Relaxed structures from a DFT study of EtSH adsorbed on bare Si0.5Ge0.5(100), with buckled dimers (p(2×2))

They can include metastable forms and reference structures, such as a clean host or a free molecule. Learned potentials proposed many of the starting structures, and made any amorphous part.

A slab (C2Ge28H22SSi28), relaxed in r2SCAN+rVV10 with the first 32 atoms held:
81
Lattice="11.0667 0 0 0 11.0667 0 0 0 31" pbc="T T F"
H 3.598 0.842 5.015
H 9.121 0.841 5.006
H 4.704 1.916 5.021
H 10.257 1.954 5.036
H 0.807 3.582 5.037
H 6.372 3.599 5.017
H 1.93 4.685 5.029
H 7.483 4.721 5.046
H 9.133 6.326 5.044
H 3.584 6.371 5
H 4.724 7.489 5.036
H 10.237 7.505 5.044
H 0.831 9.102 5.049
H 6.342 9.119 5.042
H 1.928 10.234 5.017
H 7.467 10.225 5.018
Ge 2.767 0 5.959
Ge 8.3 0 5.959
Si 0 2.767 5.959
Ge 5.533 2.767 5.959
Ge 2.767 5.533 5.959
Si 8.3 5.533 5.959
Si 0 8.3 5.959
Si 5.533 8.3 5.959
Si 1.383 1.383 7.343
Ge 6.917 1.383 7.343
Si 4.15 4.15 7.343
Ge 9.683 4.15 7.343
Si 1.383 6.917 7.343
Si 6.917 6.917 7.343
Ge 4.15 9.683 7.343
Ge 9.683 9.683 7.343
Si 2.71 2.826 8.67
Si 0.038 5.522 8.7
Ge 5.544 5.517 8.725
Ge 2.769 8.256 8.741
Si 8.246 8.323 8.687
Si 5.548 11.06 8.714
Ge 0.006 0.031 8.765
Ge 8.346 2.719 8.793
Ge 4.092 1.391 9.969
Ge 9.64 6.906 9.976
Si 1.347 4.143 10.132
Si 6.942 4.134 10.067
Si 1.401 9.665 10.05
Si 9.732 1.382 10.245
Ge 4.187 6.905 10.227
Ge 6.906 9.696 10.177
Si 2.759 11.049 11.334
Ge 5.51 2.769 11.405
Si 8.265 5.544 11.361
Ge 11.017 8.322 11.388
Si 0.044 2.765 11.584
Ge 2.708 5.507 11.609
Si 5.546 8.325 11.628
Ge 8.362 11.055 11.676
Si 1.514 1.318 12.806
Si 4.052 9.739 12.829
Ge 9.61 4.212 12.875
Si 7.041 6.935 12.859
Ge 6.973 1.534 13.03
Ge 4.06 4.023 13.029
Ge 1.444 7.1 12.995
Si 9.709 9.527 12.991
Si 4.851 0.698 13.63
Si 6.17 4.911 13.627
Si 10.392 6.32 13.654
Si 0.627 10.469 13.872
Ge 3.122 2.199 14.473
Ge 7.84 3.377 14.501
Ge 8.688 7.852 14.489
Ge 2.439 8.845 14.486
H 10.669 2.141 15.115
H 9.362 1.187 15.829
H 1.553 0.758 16.05
C 10.37 1.572 15.998
S 0.359 0.083 16.059
H 9.807 3.241 17.196
C 10.476 2.382 17.273
H 0.425 2.751 17.419
H 10.185 1.796 18.145

A slab (C2Ge28H22SSi28), relaxed in r2SCAN+rVV10 with the first 32 atoms held:
81
Lattice="11.0667 0 0 0 11.0667 0 0 0 31" pbc="T T F"
H 3.598 0.842 5.015
H 9.121 0.841 5.006
H 4.704 1.916 5.021
H 10.257 1.954 5.036
H 0.807 3.582 5.037
H 6.372 3.599 5.017
H 1.93 4.685 5.029
H 7.483 4.721 5.046
H 9.133 6.326 5.044
H 3.584 6.371 5
H 4.724 7.489 5.036
H 10.237 7.505 5.044
H 0.831 9.102 5.049
H 6.342 9.119 5.042
H 1.928 10.234 5.017
H 7.467 10.225 5.018
Ge 2.767 0 5.959
Ge 8.3 0 5.959
Si 0 2.767 5.959
Ge 5.533 2.767 5.959
Ge 2.767 5.533 5.959
Si 8.3 5.533 5.959
Si 0 8.3 5.959
Si 5.533 8.3 5.959
Si 1.383 1.383 7.343
Ge 6.917 1.383 7.343
Si 4.15 4.15 7.343
Ge 9.683 4.15 7.343
Si 1.383 6.917 7.343
Si 6.917 6.917 7.343
Ge 4.15 9.683 7.343
Ge 9.683 9.683 7.343
Si 2.713 2.827 8.673
Si 0.051 5.524 8.699
Ge 5.543 5.517 8.724
Ge 2.768 8.256 8.746
Si 8.242 8.324 8.684
Si 5.536 11.06 8.715
Ge 0.006 0.03 8.765
Ge 8.347 2.718 8.787
Ge 4.09 1.394 9.982
Ge 9.638 6.9 9.961
Si 6.936 4.122 10.058
Si 1.369 4.157 10.141
Si 1.403 9.671 10.058
Si 9.737 1.385 10.237
Ge 4.185 6.905 10.233
Ge 6.887 9.688 10.17
Si 8.27 5.535 11.33
Ge 5.496 2.775 11.405
Ge 11.023 8.313 11.39
Si 2.749 11.053 11.363
Ge 8.325 0.004 11.64
Si 0.048 2.784 11.565
Ge 2.75 5.496 11.648
Si 5.544 8.311 11.644
Si 1.508 1.386 12.842
Ge 9.606 4.201 12.85
Si 7.053 6.878 12.817
Si 4.054 9.749 12.852
Ge 6.979 1.549 13.016
Ge 4.148 4.01 13.039
Ge 1.44 7.089 13.013
Si 9.638 9.548 12.974
Si 4.86 0.723 13.633
Si 10.387 6.294 13.645
Si 0.631 10.432 13.588
Si 6.186 4.967 13.916
Ge 8.67 7.83 14.434
Ge 3.148 2.227 14.524
Ge 7.948 3.292 14.537
Ge 2.337 8.936 14.455
H 5.194 7.73 15.055
H 3.898 6.842 15.865
H 7.153 6.385 16.041
C 4.916 7.219 15.978
S 5.953 5.719 16.089
H 4.413 8.964 17.091
C 5.076 8.103 17.197
H 6.101 8.467 17.284
H 4.81 7.576 18.113

A slab (C2Ge28H22SSi28), relaxed in r2SCAN+rVV10 with the first 32 atoms held:
81
Lattice="11.0667 0 0 0 11.0667 0 0 0 31" pbc="T T F"
H 3.598 0.842 5.015
H 9.121 0.841 5.006
H 4.704 1.916 5.021
H 10.257 1.954 5.036
H 0.807 3.582 5.037
H 6.372 3.599 5.017
H 1.93 4.685 5.029
H 7.483 4.721 5.046
H 9.133 6.326 5.044
H 3.584 6.371 5
H 4.724 7.489 5.036
H 10.237 7.505 5.044
H 0.831 9.102 5.049
H 6.342 9.119 5.042
H 1.928 10.234 5.017
H 7.467 10.225 5.018
Ge 2.767 0 5.959
Ge 8.3 0 5.959
Si 0 2.767 5.959
Ge 5.533 2.767 5.959
Ge 2.767 5.533 5.959
Si 8.3 5.533 5.959
Si 0 8.3 5.959
Si 5.533 8.3 5.959
Si 1.383 1.383 7.343
Ge 6.917 1.383 7.343
Si 4.15 4.15 7.343
Ge 9.683 4.15 7.343
Si 1.383 6.917 7.343
Si 6.917 6.917 7.343
Ge 4.15 9.683 7.343
Ge 9.683 9.683 7.343
Si 2.713 2.826 8.671
Si 0.043 5.525 8.702
Ge 5.548 5.518 8.721
Ge 2.771 8.256 8.738
Si 8.244 8.324 8.691
Si 5.541 11.063 8.719
Ge 11.064 0.033 8.76
Ge 8.346 2.717 8.788
Ge 4.117 1.427 9.984
Ge 9.657 6.924 9.982
Si 1.424 9.697 10.034
Si 1.347 4.137 10.134
Si 6.962 4.151 10.059
Si 9.713 1.365 10.243
Ge 4.186 6.899 10.223
Ge 6.887 9.681 10.181
Si 2.776 11.065 11.329
Ge 5.582 2.771 11.412
Si 8.295 5.547 11.36
Ge 0.019 8.328 11.386
Si 0.034 2.744 11.564
Ge 2.749 5.469 11.608
Si 5.534 8.303 11.646
Ge 8.324 11.044 11.68
Si 1.487 1.322 12.819
Si 4.019 9.741 12.809
Ge 9.585 4.135 12.874
Si 7.021 6.869 12.86
Ge 6.904 1.496 13.037
Ge 4.07 3.961 13.029
Ge 1.443 7.032 12.994
Si 9.649 9.493 12.985
Si 6.184 4.819 13.637
Si 10.399 6.216 13.644
Si 0.645 10.356 13.59
Si 4.86 0.572 13.921
Ge 2.379 8.855 14.428
Ge 3.07 2.211 14.516
Ge 7.865 3.279 14.54
Ge 8.718 7.755 14.453
H 5.829 8.876 15.036
H 7.11 9.71 15.921
C 6.08 9.357 15.983
H 3.859 10.226 16.018
S 5.071 10.875 16.093
H 6.497 7.568 17.062
H 4.814 8.099 17.201
C 5.85 8.441 17.167
H 6.09 8.934 18.11

A slab (C2Ge28H22SSi28), relaxed in r2SCAN+rVV10 with the first 32 atoms held:
81
Lattice="11.0667 0 0 0 11.0667 0 0 0 31" pbc="T T F"
H 3.598 0.842 5.015
H 9.121 0.841 5.006
H 4.704 1.916 5.021
H 10.257 1.954 5.036
H 0.807 3.582 5.037
H 6.372 3.599 5.017
H 1.93 4.685 5.029
H 7.483 4.721 5.046
H 9.133 6.326 5.044
H 3.584 6.371 5
H 4.724 7.489 5.036
H 10.237 7.505 5.044
H 0.831 9.102 5.049
H 6.342 9.119 5.042
H 1.928 10.234 5.017
H 7.467 10.225 5.018
Ge 2.767 0 5.959
Ge 8.3 0 5.959
Si 0 2.767 5.959
Ge 5.533 2.767 5.959
Ge 2.767 5.533 5.959
Si 8.3 5.533 5.959
Si 0 8.3 5.959
Si 5.533 8.3 5.959
Si 1.383 1.383 7.343
Ge 6.917 1.383 7.343
Si 4.15 4.15 7.343
Ge 9.683 4.15 7.343
Si 1.383 6.917 7.343
Si 6.917 6.917 7.343
Ge 4.15 9.683 7.343
Ge 9.683 9.683 7.343
Si 2.713 2.826 8.671
Si 0.044 5.525 8.703
Ge 5.548 5.519 8.721
Ge 2.771 8.256 8.738
Si 8.244 8.324 8.691
Si 5.541 11.063 8.72
Ge 11.064 0.033 8.76
Ge 8.346 2.717 8.788
Ge 4.117 1.427 9.985
Ge 9.658 6.925 9.982
Si 1.425 9.698 10.034
Si 1.348 4.137 10.134
Si 6.962 4.152 10.058
Si 9.714 1.365 10.243
Ge 4.186 6.9 10.223
Ge 6.888 9.681 10.181
Si 2.778 11.065 11.331
Ge 5.582 2.773 11.41
Si 8.296 5.547 11.36
Ge 0.02 8.328 11.387
Si 0.035 2.744 11.563
Ge 2.75 5.471 11.608
Si 5.535 8.303 11.647
Ge 8.325 11.045 11.679
Si 1.487 1.322 12.818
Si 4.021 9.741 12.813
Ge 9.587 4.136 12.873
Si 7.022 6.87 12.86
Ge 6.906 1.498 13.034
Ge 4.071 3.962 13.028
Ge 1.445 7.034 12.996
Si 9.65 9.494 12.985
Si 6.184 4.819 13.637
Si 10.401 6.218 13.644
Si 0.647 10.356 13.591
Si 4.861 0.576 13.918
Ge 2.382 8.855 14.433
Ge 3.07 2.212 14.513
Ge 7.866 3.279 14.54
Ge 8.719 7.756 14.453
H 5.837 8.876 15.089
H 7.138 9.777 15.875
C 6.121 9.404 16.002
H 3.883 10.24 16.037
S 5.086 10.905 16.095
H 6.632 7.676 17.139
C 5.97 8.539 17.236
H 4.947 8.177 17.338
H 6.244 9.081 18.141
